Relaxed structures from a DFT study of an O vacancy near the interface of amorphous Al2O3 on amorphous In3GaZn2O8

They can include metastable forms and reference structures, such as a clean host or a free molecule. Learned potentials proposed many of the starting structures, and made any amorphous part.

A reaction's end (Al52Ga10H2In30O157Zn20, charge +2), relaxed in HSE06:
271
Lattice="11 0 0 0 11 0 0 0 26.1985" pbc="T T T"
O 0.338 10.069 0.198
O 7.525 9.448 0.26
In 8.265 3.501 0.36
In 2.566 3.782 0.62
O 5.545 7.142 0.582
Zn 6.892 0.204 0.812
Zn 3.571 0.372 0.762
O 9.231 5.17 1.001
Ga 5.742 5.268 1.037
In 3.489 7.469 1.086
O 1.341 7.714 1.144
In 9.377 9.112 1.097
O 5.983 3.198 1.153
O 3.867 5.226 1.409
In 0.091 6.03 1.387
Zn 0.058 2.472 1.58
O 9.191 2.273 1.72
O 3.273 9.699 1.734
O 3.307 2.075 1.903
Zn 1.335 9.714 1.933
O 1.036 4.033 2.26
O 9.448 7.499 2.419
O 5.856 0.145 2.464
O 0.865 0.834 2.547
O 8.855 10.525 2.588
Zn 8.456 5.738 2.691
In 5.346 2.151 2.799
O 6.516 5.672 2.765
O 3.969 7.296 3.14
Ga 2.349 1.561 3.436
Zn 4.146 5.208 3.396
Ga 10.338 0.142 3.471
Zn 8.889 2.752 3.537
In 4.302 9.504 3.539
O 0.586 6.557 3.628
O 0.244 9.479 3.612
O 7.165 2.006 3.958
O 9.443 4.541 4.022
Ga 10.206 7.771 4.111
O 4.717 3.54 4.225
O 6.148 8.98 4.233
In 7.277 10.738 4.157
O 3.566 0.417 4.273
In 0.65 4.498 4.302
Zn 2.353 7.147 4.258
O 10.032 1.501 4.626
In 6.424 6.947 4.568
O 1.77 2.616 4.835
O 2.679 5.316 4.822
O 8.537 7.18 5.025
O 2.994 8.746 5.194
Zn 1.217 9.506 5.328
In 6.364 2.928 5.639
O 8.8 10.209 5.625
O 6.855 5.036 5.696
O 10.838 8.169 5.895
Zn 4.36 0.563 6.029
O 6.4 0.571 6.028
In 8.964 5.077 6.036
In 3.186 3.833 6.069
O 0.099 4.891 6.306
O 5.254 7.05 6.337
Zn 1.183 1.594 6.432
In 9.109 1.085 6.484
O 4.577 2.427 6.646
O 8.173 3.021 6.8
In 8.855 8.464 6.83
O 1.326 10.685 6.798
Zn 0.407 6.64 7.019
In 3.927 8.365 7.093
Zn 5.873 5.518 7.317
O 10.661 1.825 7.534
O 9.374 6.514 7.64
O 4.338 10.389 7.629
O 2.143 2.876 7.66
O 1.831 7.862 7.819
In 6.451 10.879 8.041
O 4.225 4.759 8.13
O 7.224 8.877 8.072
Ga 0.955 9.563 8.159
O 8.355 0.678 8.472
In 3.995 2.649 8.701
O 10.215 9.313 8.8
In 7.817 2.86 8.9
O 6.898 4.88 8.95
O 5.948 1.842 8.988
In 0.38 3.018 8.966
Zn 8.691 5.692 9.232
O 4.381 8.179 9.293
O 9.564 3.959 9.734
Zn 2.4 7.661 9.723
O 1.845 9.792 9.784
In 3.951 10.257 9.836
In 4.952 5.232 10.039
In 6.591 8.312 9.955
O 3.246 1.222 10.071
In 9.275 0.205 10.247
O 6.033 10.341 10.225
O 1.842 3.684 10.288
Ga 10.174 8.203 10.298
O 8.556 7.303 10.415
O 10.839 1.492 10.462
O 0.587 7.072 10.466
Zn 1.459 0.494 10.682
O 4.61 3.364 10.834
O 8.018 1.857 10.948
Zn 6.009 1.755 10.979
O 3.239 6.329 10.968
O 6.062 6.583 11.141
In 1.386 5.38 11.331
Ga 2.987 2.725 11.53
O 9.943 9.582 11.592
In 9.444 3.09 11.879
Zn 7.921 6.447 12.097
In 4.483 7.597 12.145
O 3.577 9.547 12.063
O 1.996 1.372 12.349
O 0.005 4.352 12.526
O 6.166 8.733 12.59
O 5.23 1.353 12.709
O 8.091 4.615 12.655
Zn 5.34 10.463 12.832
O 2.664 4.153 12.872
O 9.942 1.47 13.322
Ga 9.913 8.904 13.351
O 8.58 7.638 13.496
Ga 0.743 1.2 13.653
In 2.326 9.15 13.654
Al 1.153 4.035 13.809
O 0.523 8.018 13.819
O 3.51 7.242 13.939
O 5.497 4.089 14.065
Zn 3.836 5.155 14.066
Ga 5.719 2.214 14.224
Al 7.268 4.326 14.16
H 9.663 4.691 14.417
O 7.547 2.6 14.545
In 7.017 8.585 14.49
O 1.199 10.677 14.518
O 1.035 2.623 14.749
O 6.258 10.492 14.67
O 9.365 9.912 14.839
O 1.294 5.351 14.888
H 9.76 4.409 15.103
In 8.989 1.158 15.198
Al 0.645 6.932 15.253
O 7.294 5.661 15.362
O 3.09 9.315 15.609
O 5.159 1.639 15.912
Al 3.637 7.605 15.938
O 5.607 7.649 15.888
O 3.989 5.755 15.969
O 10.082 7.198 16.033
Al 6.041 0.113 16.279
Al 9.743 8.977 16.322
Al 1.811 10.413 16.251
O 2.876 3.478 16.4
Al 5.718 5.785 16.377
O 1.922 7.067 16.439
Al 8.486 6.465 16.515
O 10.289 2.057 16.607
Al 1.193 2.577 16.562
Al 2.226 5.168 16.592
O 8.044 8.317 16.638
O 7.749 0.349 16.762
O 1.98 1.032 16.867
O 0.269 9.659 16.941
Al 4.408 2.881 17.004
O 0.514 4.207 17.167
O 5.689 4.156 17.235
O 8.821 5.006 17.439
O 5.426 9.854 17.354
Al 9.781 3.497 17.512
Al 6.401 8.288 17.473
O 6.771 6.412 17.817
O 8.005 2.755 17.883
O 3.973 7.727 17.898
Al 7.239 4.29 18.117
O 2.565 10.162 18.169
Al 7.879 1.106 18.371
O 2.488 5.275 18.378
Al 4.082 9.392 18.408
O 4.161 1.95 18.456
Al 2.481 1.046 18.72
Al 0.815 9.556 18.683
O 1.362 2.49 18.795
Al 2.702 6.918 18.883
Al 1.101 4.325 19.063
O 6.424 0.518 19.181
O 1.321 7.947 19.178
O 6.744 8.499 19.213
O 9.319 0.777 19.344
O 10.106 3.403 19.287
O 10.134 9.029 19.265
O 10.996 5.677 19.47
O 0.788 0.145 19.568
Al 10.852 1.782 19.588
Al 7.185 6.773 19.67
O 7.447 4.728 19.832
Al 10.661 7.377 19.911
Al 5.026 1.485 19.976
Al 9.398 4.991 20.008
O 8.897 6.769 19.956
O 4.498 9.339 20.163
Al 6.34 9.943 20.332
Al 9.461 10.272 20.281
O 3.32 0.805 20.395
O 3.415 6.742 20.501
O 5.897 6.363 20.826
O 5.868 2.805 20.942
O 1.838 4.252 20.858
O 7.946 10.149 21.072
O 0.424 1.853 21.296
Al 6.064 4.614 21.318
Al 4.788 7.726 21.29
O 5.533 0.337 21.409
Al 0.928 0.143 21.492
Al 3.75 10.425 21.521
Al 2.907 5.468 21.597
O 0.097 7.393 21.628
O 2.037 9.777 21.559
O 9.747 4.652 21.696
O 10.383 10.363 21.749
O 6.145 8.752 21.945
Al 1.361 3.067 22.075
O 4.326 4.553 22.189
Al 6.444 1.663 22.289
Al 1.655 8.117 22.39
Al 0.082 5.738 22.561
O 3.598 8.258 22.563
O 8.115 2.217 22.669
Al 7.523 9.53 22.673
O 7.129 4.808 22.812
O 1.87 6.28 22.762
Al 8.717 3.961 22.945
O 2.743 2.385 22.994
O 0.629 4.031 23.299
O 3.938 10.886 23.316
O 0.987 0.375 23.441
Al 4.11 3.382 23.51
O 8.945 8.867 23.49
Al 10.418 9.962 23.451
O 7.01 0.049 23.583
O 5.548 2.357 23.682
Al 2.612 0.847 23.887
O 9.923 5.896 23.89
O 0.702 8.758 23.865
O 4.99 6.43 24.034
Al 8.446 1.396 24.246
Al 6.523 5.736 24.225
Al 4.115 7.889 24.196
Al 5.377 10.787 24.357
Al 9.243 7.363 24.46
O 9.789 0.289 24.56
O 9.281 3.352 24.564
O 7.534 7.08 24.833
O 5.369 9.076 24.79
Al 0.005 3.893 24.922
O 3.989 3.386 25.289
O 2.797 8.043 25.338
Al 0.479 0.619 25.355
O 2.298 0.665 25.563
Al 5.662 2.584 25.596
O 6.562 4.582 25.566
Al 0.991 8.405 25.63
O 7.424 1.766 25.656
O 5.159 0.749 25.835
O 0.371 2.347 25.82
Al 6.525 8.186 25.802
O 10.225 7.792 25.851
O 1.001 4.939 25.951
